Relaxed structures: V4Mo

In V4Mo at 12 GPa, every Mo atom was replaced by Cr, Nb or W. Each began in the structure of V4Mo, and the atoms and the lattice relaxed at 12 GPa within its symmetry.

V4Mo (R-3m), at 12 GPa, relaxed in BEEF-vdW (VASP):
{"group": "R-3m", "cell": {"a": 4.199, "c": 12.938}, "sites": [["Mo", "3a", 0, 0, 0], ["V", "6c", 0, 0, 0.1972], ["V", "6c", 0, 0, 0.4011]]}

V4Mo (R-3m), at 12 GPa, relaxed in LDA (VASP):
{"group": "R-3m", "cell": {"a": 4.115, "c": 12.701}, "sites": [["Mo", "3a", 0, 0, 0], ["V", "6c", 0, 0, 0.1973], ["V", "6c", 0, 0, 0.4012]]}

V4Mo (R-3m), at 12 GPa, relaxed in rev-vdW-DF2 (CP2K):
{"group": "R-3m", "cell": {"a": 4.18, "c": 12.899}, "sites": [["Mo", "3a", 0, 0, 0], ["V", "6c", 0, 0, 0.1973], ["V", "6c", 0, 0, 0.4012]]}

V4Cr (R-3m), at 12 GPa, relaxed in r2SCAN (our DFT code):
{"group": "R-3m", "cell": {"a": 4.079, "c": 12.653}, "sites": [["Cr", "3a", 0, 0, 0], ["V", "6c", 0, 0, 0.1947], ["V", "6c", 0, 0, 0.3966]]}

V4Cr (R-3m), at 12 GPa, relaxed in PBEsol (our DFT code):
{"group": "R-3m", "cell": {"a": 4.049, "c": 12.563}, "sites": [["Cr", "3a", 0, 0, 0], ["V", "6c", 0, 0, 0.1959], ["V", "6c", 0, 0, 0.3972]]}

V4Cr (R-3m), at 12 GPa, relaxed in BEEF-vdW (VASP):
{"group": "R-3m", "cell": {"a": 4.1, "c": 12.704}, "sites": [["Cr", "3a", 0, 0, 0], ["V", "6c", 0, 0, 0.1957], ["V", "6c", 0, 0, 0.3971]]}

V4Cr (R-3m), at 12 GPa, relaxed in r2SCAN+SOC (our DFT code):
{"group": "R-3m", "cell": {"a": 4.079, "c": 12.643}, "sites": [["Cr", "3a", 0, 0, 0], ["V", "6c", 0, 0, 0.1945], ["V", "6c", 0, 0, 0.3965]]}

V4Cr (R-3m), at 12 GPa, relaxed in HSE06 (our DFT code):
{"group": "R-3m", "cell": {"a": 4.028, "c": 12.787}, "sites": [["Cr", "3a", 0, 0, 0], ["V", "6c", 0, 0, 0.1924], ["V", "6c", 0, 0, 0.3953]]}

V4Cr (R-3m), at 12 GPa, relaxed in rev-vdW-DF2 (CP2K):
{"group": "R-3m", "cell": {"a": 4.067, "c": 12.721}, "sites": [["Cr", "3a", 0, 0, 0], ["V", "6c", 0, 0, 0.196], ["V", "6c", 0, 0, 0.397]]}

V4Nb (R-3m), at 12 GPa, relaxed in r2SCAN (our DFT code):
{"group": "R-3m", "cell": {"a": 4.214, "c": 13.1}, "sites": [["Nb", "3a", 0, 0, 0], ["V", "6c", 0, 0, 0.2007], ["V", "6c", 0, 0, 0.405]]}

V4Nb (R-3m), at 12 GPa, relaxed in PBEsol (our DFT code):
{"group": "R-3m", "cell": {"a": 4.2, "c": 12.892}, "sites": [["Nb", "3a", 0, 0, 0], ["V", "6c", 0, 0, 0.2004], ["V", "6c", 0, 0, 0.4046]]}

V4Nb (R-3m), at 12 GPa, relaxed in BEEF-vdW (VASP):
{"group": "R-3m", "cell": {"a": 4.243, "c": 13.096}, "sites": [["Nb", "3a", 0, 0, 0], ["V", "6c", 0, 0, 0.2011], ["V", "6c", 0, 0, 0.4048]]}

V4Nb (R-3m), at 12 GPa, relaxed in r2SCAN+SOC (our DFT code):
{"group": "R-3m", "cell": {"a": 4.221, "c": 13.055}, "sites": [["Nb", "3a", 0, 0, 0], ["V", "6c", 0, 0, 0.2008], ["V", "6c", 0, 0, 0.4053]]}

V4Nb (R-3m), at 12 GPa, relaxed in HSE06 (our DFT code):
{"group": "R-3m", "cell": {"a": 4.182, "c": 13.155}, "sites": [["Nb", "3a", 0, 0, 0], ["V", "6c", 0, 0, 0.2022], ["V", "6c", 0, 0, 0.4068]]}

V4Nb (R-3m), at 12 GPa, relaxed in rev-vdW-DF2 (CP2K):
{"group": "R-3m", "cell": {"a": 4.23, "c": 13.02}, "sites": [["Nb", "3a", 0, 0, 0], ["V", "6c", 0, 0, 0.2007], ["V", "6c", 0, 0, 0.405]]}

V4W (R-3m), at 12 GPa, relaxed in r2SCAN (our DFT code):
{"group": "R-3m", "cell": {"a": 4.201, "c": 12.85}, "sites": [["V", "6c", 0, 0, 0.1985], ["V", "6c", 0, 0, 0.4015], ["W", "3a", 0, 0, 0]]}

V4W (R-3m), at 12 GPa, relaxed in PBEsol (our DFT code):
{"group": "R-3m", "cell": {"a": 4.17, "c": 12.779}, "sites": [["V", "6c", 0, 0, 0.1989], ["V", "6c", 0, 0, 0.4017], ["W", "3a", 0, 0, 0]]}

V4W (R-3m), at 12 GPa, relaxed in BEEF-vdW (VASP):
{"group": "R-3m", "cell": {"a": 4.221, "c": 12.915}, "sites": [["V", "6c", 0, 0, 0.1994], ["V", "6c", 0, 0, 0.4018], ["W", "3a", 0, 0, 0]]}

V4W (R-3m), at 12 GPa, relaxed in LDA (VASP):
{"group": "R-3m", "cell": {"a": 4.134, "c": 12.701}, "sites": [["V", "6c", 0, 0, 0.1992], ["V", "6c", 0, 0, 0.4021], ["W", "3a", 0, 0, 0]]}

V4W (R-3m), at 12 GPa, relaxed in r2SCAN+SOC (our DFT code):
{"group": "R-3m", "cell": {"a": 4.2, "c": 12.834}, "sites": [["V", "6c", 0, 0, 0.1986], ["V", "6c", 0, 0, 0.4016], ["W", "3a", 0, 0, 0]]}

V4W (R-3m), at 12 GPa, relaxed in HSE06 (our DFT code):
{"group": "R-3m", "cell": {"a": 4.167, "c": 12.912}, "sites": [["V", "6c", 0, 0, 0.198], ["V", "6c", 0, 0, 0.4015], ["W", "3a", 0, 0, 0]]}

V4W (R-3m), at 12 GPa, relaxed in rev-vdW-DF2 (CP2K):
{"group": "R-3m", "cell": {"a": 4.2, "c": 12.853}, "sites": [["V", "6c", 0, 0, 0.1993], ["V", "6c", 0, 0, 0.4018], ["W", "3a", 0, 0, 0]]}
